Relaxed structures from a DFT study of an N dangling bond (backed by two Si and one Ga) near the interface of Si3N4 on the polar faces of GaN

They can include metastable forms and reference structures, such as a clean host or a free molecule. Learned potentials proposed many of the starting structures, and made any amorphous part.

A reaction's end (Ga75H23N146Si50), relaxed in r2SCAN:
294
Lattice="11.4786 0 0 -0.4415 11.4701 0 -0.2932 -0.2245 23.9293" pbc="T T T"
H 7.255 10.306 0.025
N 10.16 1.23 0.449
N 0.032 6.628 0.546
N 9.182 4.402 0.689
N 1.687 0.433 0.844
N 6.994 1.966 0.8
N 3.838 2.714 0.84
N 0.761 3.565 0.839
N 6.131 4.981 0.762
N 2.168 8.858 0.833
N 10.541 9.636 0.785
N 4.303 11.092 0.785
N 3.057 5.778 0.865
N 8.305 7.356 0.929
N 5.266 8.08 0.893
N 7.42 10.406 1.015
Ga 8.739 2.499 1.254
Ga 10.136 7.84 1.349
Ga 9.235 10.973 1.321
Ga 6.53 0.274 1.448
Ga 0.404 1.679 1.362
Ga 5.691 3.172 1.407
Ga 10.95 4.875 1.42
Ga 4.753 6.263 1.411
Ga 1.784 7.031 1.365
Ga 0.843 10.184 1.388
Ga 3.374 0.902 1.458
Ga 2.583 4.087 1.464
Ga 7.845 5.561 1.458
Ga 3.918 9.339 1.494
Ga 7 8.616 1.558
N 0.361 1.744 3.34
N 8.801 2.507 3.271
N 10.971 4.836 3.341
N 10.111 7.851 3.312
N 9.226 10.941 3.3
N 6.537 0.2 3.402
N 3.477 0.952 3.408
N 5.657 3.264 3.368
N 2.573 4.006 3.408
N 7.879 5.553 3.379
N 4.818 6.321 3.382
N 1.696 7.095 3.352
N 3.913 9.368 3.414
N 0.819 10.127 3.363
N 7.006 8.616 3.462
Ga 1.686 0.454 3.991
Ga 10.097 1.241 3.994
Ga 7.017 2 3.957
Ga 3.905 2.739 4.028
Ga 0.807 3.513 3.999
Ga 9.215 4.271 3.981
Ga 6.106 5.035 4.018
Ga 3.028 5.812 3.982
Ga -0.047 6.606 4.017
Ga 8.356 7.339 4.015
Ga 2.125 8.866 4.023
Ga 10.537 9.65 3.978
Ga 7.461 10.431 4.005
Ga 5.233 8.087 4.056
Ga 4.348 11.162 4.057
N 7.016 1.995 5.928
N 9.223 4.281 5.933
N 3.027 5.813 5.947
N 10.538 9.653 5.939
N 1.695 0.463 5.966
N 10.103 1.23 5.958
N 3.909 2.75 5.979
N 0.816 3.515 5.956
N 6.122 5.041 5.959
N -0.059 6.589 5.964
N 8.351 7.351 5.955
N 5.233 8.103 5.99
N 2.135 8.883 5.973
N 7.463 10.42 5.956
N 4.349 11.167 6.002
Ga 6.571 0.216 6.593
Ga 3.452 0.974 6.623
Ga 0.389 1.737 6.63
Ga 8.772 2.499 6.585
Ga 5.683 3.252 6.586
Ga 2.583 4.032 6.598
Ga 10.987 4.795 6.591
Ga 7.892 5.56 6.561
Ga 4.79 6.308 6.598
Ga 1.719 7.093 6.597
Ga 10.11 7.884 6.602
Ga 7.011 8.631 6.574
Ga 3.901 9.377 6.613
Ga 0.817 10.159 6.629
Ga 9.224 10.917 6.609
N 8.773 2.504 8.537
N 5.682 3.249 8.537
N 11.004 4.798 8.543
N 7.893 5.575 8.496
N 4.797 6.3 8.544
N 1.726 7.101 8.54
N 7.005 8.634 8.518
N 6.565 0.205 8.553
N 3.456 0.981 8.583
N 0.404 1.732 8.608
N 2.586 4.031 8.556
N 10.118 7.913 8.552
N 3.899 9.367 8.553
N 0.828 10.161 8.607
N 9.227 10.917 8.568
Ga 9.215 4.309 9.127
Ga -0.046 6.609 9.141
Ga 8.343 7.363 9.121
Ga 5.243 8.093 9.142
Ga 10.097 1.233 9.2
Ga 7.006 1.991 9.185
Ga 3.914 2.772 9.205
Ga 0.844 3.523 9.245
Ga 6.141 5.031 9.151
Ga 3.023 5.811 9.198
Ga 2.144 8.868 9.235
Ga 7.457 10.403 9.183
Ga 4.338 11.153 9.16
Ga 1.723 0.452 9.3
Ga 10.552 9.687 9.287
N 9.208 4.347 11.05
N 8.352 7.387 11.036
N 10.08 1.246 11.139
N 7.007 1.975 11.15
N 6.156 5.007 11.096
N 3.016 5.811 11.141
N -0.052 6.641 11.06
N 5.25 8.062 11.079
N 7.448 10.395 11.148
N 4.305 11.11 11.091
N 3.923 2.794 11.165
N 0.84 3.534 11.242
N 2.152 8.841 11.198
N 1.754 0.436 11.317
N 10.556 9.749 11.32
Ga 6.508 0.163 11.699
Ga 8.788 2.57 11.698
Ga 10.967 4.873 11.655
Ga 7.883 5.633 11.715
Ga 4.808 6.262 11.704
Ga 10.095 7.9 11.737
Ga 7.004 8.595 11.711
Ga 3.548 1.004 11.806
Ga 5.702 3.25 11.789
Ga 1.683 7.047 11.822
Ga 3.941 9.296 11.761
Ga 0.361 1.723 11.868
Ga 2.612 4.069 11.928
Ga 9.131 11.009 11.884
Ga 0.91 10.088 12.023
H 0.2 1.527 13.4
H 3.582 11.033 13.411
N 6.117 -0.025 13.517
H 4.101 1.422 13.46
N 8.951 2.947 13.548
H 2.876 10.819 13.538
N 10.787 5.186 13.586
N 8.081 5.77 13.632
N 5.014 6.095 13.595
N 9.996 7.809 13.632
N 6.976 8.269 13.595
N 1.407 7.049 13.743
N 2.962 4.255 13.799
N 4.035 8.636 13.762
N 9.015 -0.009 13.936
N 5.636 3.205 13.852
H -0.02 4.521 14.003
N 1.425 9.688 14.002
H 6.593 3.468 14.108
Si 9.147 4.565 14.081
Si 8.396 7.413 14.152
Si 5.488 7.594 14.2
H 4.246 9.552 14.179
Si 4.57 4.643 14.35
Si -0.224 6.816 14.267
Si 5.52 1.342 14.48
H 0.44 2.644 14.455
Si 2.353 8.269 14.503
H 9.304 10.963 14.494
Si 6.938 11.185 14.62
Si 8.809 1.714 14.712
N 0.549 3.382 15.157
N 7.218 1.378 15.25
Si 2.175 3.891 15.265
Si 0.838 10.543 15.286
N 1.508 0.756 15.496
N 9.199 4.321 15.748
N 10.626 10.63 15.715
N 3.357 2.711 15.841
N 4.633 0.427 15.878
N 10.08 1.827 15.912
N 5.684 7.635 15.911
N 8.462 7.851 15.859
N 6.573 10.164 15.919
N -0.393 6.778 16.019
N 4.701 4.812 16.085
Si 10.606 3.447 16.175
N 2.785 8.015 16.188
Si -0.122 0.792 16.289
Si 3.01 1.145 16.271
H 9.037 5.109 16.361
N 1.948 5.237 16.399
Si 7.028 8.582 16.44
Si 9.797 7.574 16.904
Si 4.365 7.911 16.909
N 1.255 9.997 16.923
Si 5.25 10.854 16.902
H 6.394 2.019 17.039
Si 4.528 3.315 16.971
Si 3.445 5.372 17.204
Si 0.496 5.737 17.157
Si -0.393 10.192 17.333
N 4.231 9.563 17.529
N 11.066 4.195 17.616
Si 2.494 9.147 17.614
N 5.682 2.329 17.708
H 6.803 6.033 17.84
N 2.579 1.331 17.921
N -0.155 0.316 18.021
N 10.281 8.9 17.96
N 9.39 6.42 18.092
N 4.061 6.676 18.106
N 6.843 0.101 18.168
N 3.491 3.977 18.194
N 7.077 8.755 18.154
H 2.038 0.589 18.34
N 0.6 6.734 18.593
H 8.728 2.128 18.667
Si 7.919 5.978 18.798
Si 2.662 2.709 18.932
Si 7.361 10.347 18.881
Si 5.907 1.256 19.144
N 9.629 2.194 19.135
Si 10.053 3.873 19.055
N 8.347 4.413 19.338
Si 10.349 0.676 19.433
Si 10.56 6.497 19.376
N 2.103 8.832 19.35
N 8.968 10.66 19.515
Si 6.495 8.112 19.721
Si 10.096 9.28 19.663
Si 4.272 6.261 19.829
Si 1.6 7.251 19.95
N 4.97 -0.082 19.955
N 1.288 3.01 19.964
N 3.8 2.285 20.123
N 10.921 4.962 20.08
N 5.423 4.886 20.169
N 2.56 5.841 20.276
N 7.492 6.848 20.251
N 9.895 7.752 20.33
N 4.888 7.909 20.276
N 6.633 9.741 20.321
N 6.391 2.458 20.363
Si 7.109 4.02 20.437
N 2.135 0.303 20.514
Si 1.118 4.636 20.614
N -0.037 9.875 20.61
Si 1.711 10.048 20.595
Si 3.769 0.726 20.799
Si 4.887 3.352 20.752
Si 4.774 9.723 20.808
N 10.982 0.924 21.145
Si 1.125 1.585 21.058
H -0.394 10.693 21.121
Si 8.686 7.356 21.477
H 0.162 8.22 21.529
N 0.702 7.356 21.57
N 3.132 9.864 21.687
Si 7.255 10.082 21.92
N 8.359 0.274 22.156
N 7.36 4.286 22.176
N 0.769 4.818 22.324
N 8.199 8.734 22.325
N 4.513 3.626 22.413
N 9.541 6.014 22.37
N 5.526 10.135 22.41
H 7.559 0.812 22.511
N 4.074 0.929 22.476
Si 9.799 1.249 22.507
N 1.671 2.291 22.541
N 10.117 3.024 22.526
H 5.493 6.112 22.561
Si -0.166 6.227 22.652
Si 8.965 4.385 22.84
Si 5.783 4.714 22.94
Si 3.425 2.397 23.047
Si 0.377 3.343 23.046
Si 4.048 10.819 22.964
H 1.934 8.633 23.74
H 10.178 9.397 23.693
H 7.959 7.289 23.847
H 5.011 7.914 23.803

A reaction's end (Ga75H23N146Si50), relaxed in r2SCAN:
294
Lattice="11.4786 0 0 -0.4415 11.4701 0 -0.2932 -0.2245 23.9293" pbc="T T T"
H 7.234 10.307 0.013
N 10.144 1.207 0.445
N 0.013 6.608 0.538
N 9.166 4.379 0.679
N 6.12 4.96 0.747
N 1.674 0.413 0.833
N 6.98 1.946 0.786
N 3.826 2.693 0.836
N 0.744 3.545 0.838
N 3.043 5.758 0.847
N 2.155 8.838 0.818
N 10.527 9.618 0.769
N 4.292 11.067 0.784
N 8.292 7.34 0.913
N 5.252 8.06 0.877
N 7.405 10.389 1.004
Ga 8.723 2.48 1.247
Ga 1.77 7.011 1.348
Ga 10.121 7.824 1.335
Ga 9.22 10.952 1.31
Ga 6.516 0.257 1.442
Ga 3.361 0.881 1.448
Ga 0.391 1.658 1.354
Ga 5.68 3.154 1.396
Ga 10.933 4.857 1.41
Ga 7.833 5.546 1.442
Ga 4.74 6.243 1.392
Ga 0.83 10.164 1.374
Ga 2.57 4.068 1.451
Ga 6.985 8.599 1.541
Ga 3.904 9.315 1.484
N 0.348 1.731 3.327
N 8.788 2.495 3.259
N 10.959 4.825 3.327
N 1.684 7.082 3.333
N 10.098 7.84 3.296
N 0.807 10.113 3.348
N 9.212 10.927 3.286
N 6.525 0.189 3.392
N 3.466 0.938 3.395
N 5.647 3.253 3.355
N 2.562 3.994 3.392
N 7.867 5.543 3.363
N 4.806 6.31 3.364
N 6.993 8.606 3.445
N 3.901 9.354 3.4
Ga 7.004 1.989 3.947
Ga 1.675 0.44 3.976
Ga 10.084 1.227 3.977
Ga 3.893 2.727 4.011
Ga 0.795 3.502 3.981
Ga 9.203 4.262 3.964
Ga 6.094 5.025 4
Ga 3.016 5.8 3.962
Ga -0.059 6.596 4
Ga 8.344 7.331 3.996
Ga 5.222 8.077 4.041
Ga 2.114 8.852 4.007
Ga 10.524 9.639 3.961
Ga 7.448 10.419 3.992
Ga 4.336 11.148 4.042
N 1.686 0.456 5.946
N 10.091 1.221 5.938
N 7.005 1.99 5.916
N 0.807 3.511 5.934
N 9.216 4.278 5.912
N 6.112 5.04 5.941
N 3.016 5.806 5.926
N -0.068 6.585 5.946
N 8.341 7.352 5.936
N 10.524 9.649 5.919
N 7.45 10.417 5.943
N 3.899 2.744 5.96
N 5.223 8.103 5.974
N 2.128 8.876 5.954
N 4.341 11.161 5.983
Ga 7.887 5.561 6.533
Ga 6.556 0.21 6.582
Ga 3.445 0.965 6.604
Ga 0.378 1.733 6.603
Ga 8.766 2.496 6.559
Ga 5.67 3.25 6.568
Ga 2.574 4.026 6.579
Ga 10.982 4.791 6.571
Ga 4.775 6.309 6.572
Ga 1.711 7.088 6.578
Ga 10.101 7.881 6.583
Ga 7.001 8.63 6.561
Ga 3.89 9.377 6.6
Ga 0.805 10.149 6.603
Ga 9.212 10.911 6.594
N 6.548 0.208 8.543
N 8.775 2.51 8.507
N 5.671 3.262 8.518
N 2.581 4.027 8.537
N 11.004 4.8 8.523
N 7.895 5.586 8.466
N 4.779 6.316 8.514
N 1.722 7.098 8.519
N 10.113 7.915 8.532
N 6.996 8.644 8.507
N 3.889 9.377 8.541
N 3.45 0.973 8.557
N 0.392 1.736 8.57
N 0.814 10.15 8.569
N 9.212 10.914 8.556
Ga 7.008 1.999 9.139
Ga 9.214 4.316 9.094
Ga 6.134 5.061 9.095
Ga -0.049 6.613 9.119
Ga 8.339 7.374 9.099
Ga 5.231 8.104 9.121
Ga 10.094 1.232 9.17
Ga 3.9 2.757 9.189
Ga 0.841 3.518 9.223
Ga 3.014 5.807 9.181
Ga 2.133 8.87 9.209
Ga 7.441 10.415 9.181
Ga 4.323 11.158 9.176
Ga 1.706 0.445 9.254
Ga 10.547 9.689 9.271
N 9.216 4.365 11.018
N 6.159 5.078 11.029
N -0.049 6.652 11.037
N 8.355 7.412 11.017
N 10.075 1.243 11.109
N 7.021 2.013 11.093
N 3.921 2.768 11.142
N 3.011 5.808 11.13
N 5.244 8.085 11.059
N 4.295 11.122 11.122
N 1.714 0.426 11.209
N 0.845 3.529 11.225
N 2.148 8.847 11.171
N 7.419 10.428 11.16
N 10.553 9.753 11.308
Ga 5.699 3.31 11.621
Ga 10.985 4.879 11.624
Ga 6.483 0.226 11.698
Ga 8.807 2.583 11.651
Ga 7.896 5.654 11.668
Ga 4.797 6.297 11.676
Ga 10.102 7.91 11.722
Ga 7 8.612 11.69
Ga 3.929 9.313 11.732
Ga 0.366 1.704 11.827
Ga 1.684 7.06 11.803
Ga 3.47 0.978 11.873
Ga 2.63 4.049 11.912
Ga 9.128 11.01 11.862
Ga 0.927 10.122 11.998
H 3.476 1.062 13.423
H 0.238 1.465 13.362
N 9.08 2.94 13.499
N 6.206 0.396 13.555
N 5.892 3.543 13.628
N 10.828 5.219 13.551
N 8.093 5.747 13.605
N 4.955 6.193 13.583
N 9.996 7.809 13.619
N 6.986 8.279 13.576
H 6.738 4.133 13.671
N 1.42 7.112 13.729
N 4.056 8.747 13.737
N 3.029 4.204 13.791
N 9.033 -0.01 13.958
H 0.016 4.541 13.973
Si 9.216 4.572 14.044
N 1.525 9.791 13.971
Si 8.397 7.411 14.134
Si 5.482 7.669 14.184
H 4.211 9.668 14.163
Si 4.596 4.711 14.309
Si -0.206 6.837 14.254
Si 6.122 1.936 14.382
H 0.466 2.618 14.425
Si 2.381 8.333 14.479
H 9.298 10.91 14.498
Si 7.377 -0.139 14.696
Si 9.019 1.72 14.677
N 0.562 3.41 15.065
H 4.526 0.102 15.164
H 4.969 1.999 15.214
Si 2.193 3.848 15.245
Si 0.838 10.523 15.285
N 7.475 1.532 15.374
N 1.424 0.731 15.547
N 9.268 4.311 15.705
N 10.613 10.554 15.731
N 8.455 7.863 15.841
N 10.177 1.824 15.933
N 3.206 2.626 15.931
N 5.684 7.639 15.894
N 6.465 10.2 15.88
N -0.386 6.775 16.008
Si 10.678 3.449 16.148
N 4.699 4.704 16.052
N 4.279 0.032 16.151
N 2.823 8.031 16.16
Si -0.137 0.714 16.343
H 9.064 5.067 16.343
Si 2.856 1.075 16.398
N 1.966 5.223 16.371
Si 7.018 8.604 16.411
Si 4.479 3.202 16.934
Si 9.783 7.547 16.893
Si 4.371 7.834 16.926
N 1.255 9.94 16.927
Si 5.16 10.717 17.032
H 6.352 1.911 17.057
Si 0.517 5.728 17.14
Si 3.454 5.289 17.194
Si -0.39 10.112 17.342
N -0.376 4.173 17.605
Si 2.502 9.094 17.629
N 5.596 2.187 17.689
N 4.27 9.387 17.712
H 6.796 5.989 17.812
N -0.184 0.226 18.048
N 2.461 1.291 18.024
N 10.263 8.846 17.978
N 9.38 6.372 18.064
N 4.072 6.585 18.088
N 7.077 8.736 18.131
N 6.809 0.03 18.193
N 3.492 3.915 18.194
H 1.978 0.552 18.507
H 8.764 2.085 18.6
N 0.597 6.702 18.587
Si 7.909 5.929 18.771
Si 7.352 10.3 18.902
Si 2.628 2.692 18.965
Si 10.06 3.834 19.036
N 9.64 2.152 19.115
Si 5.875 1.194 19.156
N 8.338 4.363 19.311
Si 10.548 6.461 19.352
N 2.071 8.791 19.367
Si 10.334 0.625 19.451
N 8.945 10.615 19.544
Si 6.47 8.062 19.699
Si 10.077 9.236 19.677
Si 4.259 6.201 19.823
N 4.931 -0.129 19.96
N 1.258 2.984 19.994
Si 1.585 7.211 19.958
N 3.769 2.248 20.147
N 10.904 4.932 20.069
N 5.415 4.836 20.161
N 7.479 6.804 20.22
N 6.374 2.411 20.344
N 2.544 5.798 20.275
N 9.879 7.7 20.322
N 4.871 7.842 20.28
N 6.603 9.681 20.32
Si 7.1 3.973 20.417
N 2.106 0.256 20.558
Si 1.094 4.608 20.623
N -0.065 9.829 20.637
Si 1.685 10 20.619
Si 3.741 0.687 20.812
Si 4.877 3.307 20.751
Si 4.747 9.663 20.81
Si 1.1 1.549 21.08
H -0.42 10.65 21.144
N 10.959 0.885 21.157
Si 8.666 7.305 21.462
H 0.146 8.183 21.525
N 0.685 7.317 21.57
N 3.113 9.813 21.701
Si 7.234 10.03 21.916
N 8.338 0.225 22.161
N 7.35 4.243 22.157
N 0.745 4.79 22.327
N 8.18 8.681 22.313
N 4.508 3.589 22.41
N 9.522 5.975 22.362
N 5.506 10.088 22.407
H 7.54 0.756 22.531
N 4.062 0.892 22.482
Si 9.776 1.213 22.511
N 10.101 2.989 22.521
H 5.489 6.079 22.538
N 1.656 2.261 22.553
Si -0.19 6.198 22.651
Si 8.95 4.348 22.829
Si 5.776 4.682 22.925
Si 3.414 2.366 23.046
Si 0.358 3.313 23.048
Si 4.035 10.781 22.966
H 1.925 8.615 23.725
H 10.167 9.379 23.677
H 7.947 7.279 23.832
H 4.996 7.899 23.786

A reaction's end (Ga75H23N146Si50), relaxed in HSE06:
294
Lattice="11.4786 0 0 -0.4415 11.4701 0 -0.2932 -0.2245 23.9293" pbc="T T T"
H 7.259 10.302 0.025
N 10.162 1.23 0.449
N 0.029 6.628 0.539
N 9.182 4.403 0.685
N 6.995 1.965 0.819
N 3.839 2.714 0.836
N 0.762 3.566 0.835
N 6.131 4.981 0.759
N 2.167 8.859 0.839
N 10.541 9.637 0.793
N 4.305 11.088 0.778
N 1.688 0.433 0.864
N 3.056 5.778 0.885
N 8.307 7.359 0.93
N 5.267 8.08 0.901
N 7.421 10.403 1.014
Ga 8.741 2.5 1.255
Ga 9.234 10.973 1.324
Ga 6.531 0.27 1.449
Ga 0.405 1.682 1.363
Ga 5.691 3.174 1.407
Ga 10.951 4.875 1.414
Ga 4.755 6.262 1.415
Ga 1.78 7.031 1.366
Ga 10.137 7.841 1.353
Ga 0.843 10.183 1.398
Ga 3.378 0.902 1.456
Ga 2.583 4.083 1.465
Ga 7.846 5.562 1.454
Ga 3.918 9.339 1.497
Ga 7.001 8.616 1.563
N 0.359 1.745 3.341
N 8.803 2.508 3.273
N 10.971 4.836 3.337
N 10.111 7.85 3.316
N 9.225 10.941 3.304
N 6.537 0.197 3.404
N 3.48 0.951 3.408
N 5.657 3.265 3.369
N 2.573 4.004 3.409
N 7.879 5.553 3.377
N 4.82 6.321 3.386
N 1.694 7.094 3.354
N 3.913 9.368 3.417
N 0.819 10.126 3.371
N 7.007 8.615 3.467
Ga 1.687 0.455 3.988
Ga 10.097 1.241 3.995
Ga 7.017 2 3.953
Ga 3.905 2.738 4.028
Ga 0.806 3.513 3.999
Ga 9.215 4.272 3.98
Ga 6.107 5.034 4.019
Ga 3.027 5.81 3.978
Ga -0.048 6.604 4.018
Ga 8.356 7.337 4.017
Ga 2.125 8.865 4.026
Ga 10.535 9.649 3.982
Ga 7.461 10.43 4.009
Ga 5.233 8.087 4.059
Ga 4.348 11.161 4.059
N 7.016 1.993 5.927
N 9.222 4.28 5.933
N 3.027 5.812 5.947
N 10.537 9.652 5.943
N 1.695 0.462 5.965
N 10.102 1.228 5.96
N 3.909 2.749 5.979
N 0.815 3.514 5.957
N 6.122 5.04 5.96
N -0.06 6.587 5.965
N 8.35 7.35 5.958
N 5.233 8.102 5.993
N 2.135 8.881 5.976
N 7.463 10.418 5.96
N 4.35 11.165 6.004
Ga 6.571 0.215 6.594
Ga 3.453 0.973 6.623
Ga 0.389 1.736 6.629
Ga 8.771 2.498 6.584
Ga 5.683 3.25 6.585
Ga 2.583 4.031 6.596
Ga 10.986 4.793 6.592
Ga 7.892 5.559 6.562
Ga 4.79 6.306 6.598
Ga 1.718 7.091 6.597
Ga 10.11 7.882 6.604
Ga 7.011 8.629 6.577
Ga 3.901 9.375 6.614
Ga 0.817 10.158 6.628
Ga 9.224 10.916 6.611
N 8.772 2.503 8.537
N 5.681 3.247 8.536
N 11.002 4.796 8.544
N 7.892 5.573 8.498
N 4.796 6.298 8.545
N 1.724 7.098 8.54
N 7.004 8.633 8.521
N 6.565 0.203 8.555
N 3.457 0.978 8.583
N 0.403 1.731 8.607
N 2.585 4.029 8.555
N 10.117 7.911 8.554
N 3.899 9.364 8.555
N 0.827 10.159 8.607
N 9.226 10.915 8.571
Ga 9.215 4.307 9.128
Ga -0.047 6.607 9.142
Ga 8.342 7.361 9.123
Ga 5.242 8.09 9.144
Ga 10.097 1.232 9.198
Ga 7.005 1.99 9.184
Ga 3.913 2.77 9.203
Ga 0.844 3.522 9.242
Ga 6.139 5.028 9.152
Ga 3.022 5.809 9.198
Ga 2.143 8.867 9.233
Ga 7.456 10.401 9.186
Ga 4.338 11.15 9.162
Ga 1.723 0.45 9.298
Ga 10.552 9.685 9.288
N 8.35 7.384 11.037
N 10.079 1.245 11.138
N 7.006 1.974 11.149
N 9.208 4.344 11.051
N 6.156 5.001 11.097
N 3.015 5.811 11.143
N -0.054 6.639 11.061
N 5.249 8.057 11.082
N 4.306 11.105 11.093
N 3.921 2.79 11.162
N 0.84 3.534 11.238
N 2.151 8.839 11.196
N 7.447 10.393 11.153
N 1.755 0.433 11.312
N 10.555 9.747 11.322
Ga 6.507 0.164 11.7
Ga 8.787 2.568 11.698
Ga 10.967 4.87 11.655
Ga 7.882 5.629 11.715
Ga 4.808 6.257 11.706
Ga 10.093 7.897 11.738
Ga 7.002 8.59 11.714
Ga 3.548 0.999 11.806
Ga 5.697 3.245 11.787
Ga 1.68 7.047 11.822
Ga 3.938 9.29 11.761
Ga 0.363 1.723 11.859
Ga 2.612 4.067 11.925
Ga 9.131 11.008 11.879
Ga 0.912 10.088 12.02
H 0.208 1.525 13.398
H 3.627 11.017 13.427
N 6.12 -0.005 13.521
H 4.075 1.413 13.454
N 8.949 2.945 13.548
H 2.917 10.798 13.538
N 10.79 5.181 13.588
N 8.083 5.764 13.631
N 5.019 6.079 13.597
N 9.99 7.8 13.632
N 6.971 8.257 13.598
N 1.398 7.057 13.743
N 2.956 4.257 13.8
N 4.032 8.62 13.762
N 9.013 -0.002 13.943
N 5.625 3.189 13.859
H -0.022 4.519 14.009
N 1.433 9.695 14.001
H 6.58 3.454 14.112
Si 9.152 4.562 14.078
Si 8.393 7.403 14.154
Si 5.485 7.58 14.2
H 4.246 9.532 14.179
Si -0.231 6.812 14.267
Si 4.561 4.633 14.355
Si 5.528 1.35 14.492
H 0.448 2.641 14.468
Si 2.35 8.271 14.502
H 9.3 10.974 14.5
Si 6.937 11.196 14.626
Si 8.813 1.718 14.717
N 0.553 3.382 15.163
N 7.222 1.382 15.26
Si 2.175 3.899 15.271
Si 0.845 10.546 15.287
N 1.512 0.758 15.502
N 9.203 4.316 15.744
N 10.633 10.635 15.712
N 3.356 2.718 15.84
N 4.637 0.441 15.877
N 10.089 1.829 15.911
N 5.681 7.634 15.91
N 8.457 7.847 15.859
N 6.57 10.167 15.917
N -0.4 6.774 16.017
N 4.69 4.812 16.089
Si 10.609 3.449 16.173
N 2.784 8.016 16.188
Si -0.115 0.794 16.288
Si 3.013 1.152 16.272
H 9.038 5.101 16.358
N 1.941 5.239 16.406
Si 7.024 8.583 16.433
Si 9.794 7.572 16.902
Si 4.365 7.915 16.907
N 1.256 9.999 16.92
Si 5.252 10.859 16.9
H 6.379 2.011 17.04
Si 4.52 3.317 16.976
Si 3.438 5.376 17.206
Si 0.484 5.738 17.157
Si -0.392 10.193 17.329
N 4.227 9.567 17.517
N 11.059 4.202 17.615
Si 2.494 9.146 17.607
N 5.669 2.324 17.707
H 6.802 6.042 17.845
N 2.577 1.34 17.919
N -0.154 0.315 18.017
N 10.279 8.9 17.952
N 9.392 6.42 18.093
N 4.058 6.681 18.104
N 7.072 8.76 18.149
N 6.83 0.104 18.167
N 3.491 3.983 18.2
H 2.034 0.599 18.334
N 0.596 6.737 18.589
H 8.724 2.138 18.696
Si 7.921 5.983 18.8
Si 2.666 2.71 18.936
Si 7.355 10.352 18.874
Si 5.891 1.262 19.143
N 9.638 2.202 19.132
Si 10.054 3.881 19.053
N 8.349 4.419 19.341
N 2.105 8.831 19.343
Si 10.353 0.679 19.431
Si 10.56 6.503 19.377
N 8.965 10.665 19.504
Si 6.494 8.115 19.715
Si 10.093 9.285 19.651
Si 4.27 6.265 19.824
Si 1.596 7.251 19.94
N 4.971 -0.082 19.954
N 1.296 3.017 19.967
N 3.809 2.277 20.119
N 10.925 4.968 20.078
N 5.42 4.892 20.177
N 7.49 6.851 20.249
N 2.557 5.847 20.27
N 9.889 7.76 20.326
N 4.888 7.915 20.269
N 6.632 9.743 20.315
N 6.389 2.468 20.354
Si 7.104 4.033 20.436
N 2.133 0.306 20.507
Si 1.12 4.645 20.611
N -0.035 9.879 20.591
Si 1.712 10.05 20.58
Si 3.768 0.717 20.801
Si 4.889 3.35 20.752
Si 4.776 9.729 20.801
N 10.986 0.925 21.145
Si 1.127 1.59 21.054
H -0.389 10.696 21.103
Si 8.682 7.359 21.472
H 0.146 8.211 21.5
N 0.691 7.351 21.55
N 3.135 9.878 21.672
Si 7.257 10.081 21.913
N 8.368 0.267 22.159
N 7.359 4.288 22.173
N 0.768 4.82 22.321
N 8.192 8.73 22.323
N 4.514 3.621 22.411
N 9.538 6.015 22.364
N 5.527 10.138 22.4
H 7.566 0.809 22.495
N 4.069 0.928 22.476
Si 9.804 1.248 22.51
N 1.672 2.293 22.538
N 10.118 3.022 22.528
H 5.485 6.107 22.559
Si -0.174 6.225 22.642
Si 8.965 4.385 22.838
Si 5.783 4.71 22.935
Si 3.424 2.396 23.044
Si 0.376 3.344 23.042
Si 4.051 10.82 22.956
H 1.93 8.638 23.749
H 10.181 9.398 23.704
H 5.014 7.913 23.813
H 7.965 7.296 23.851
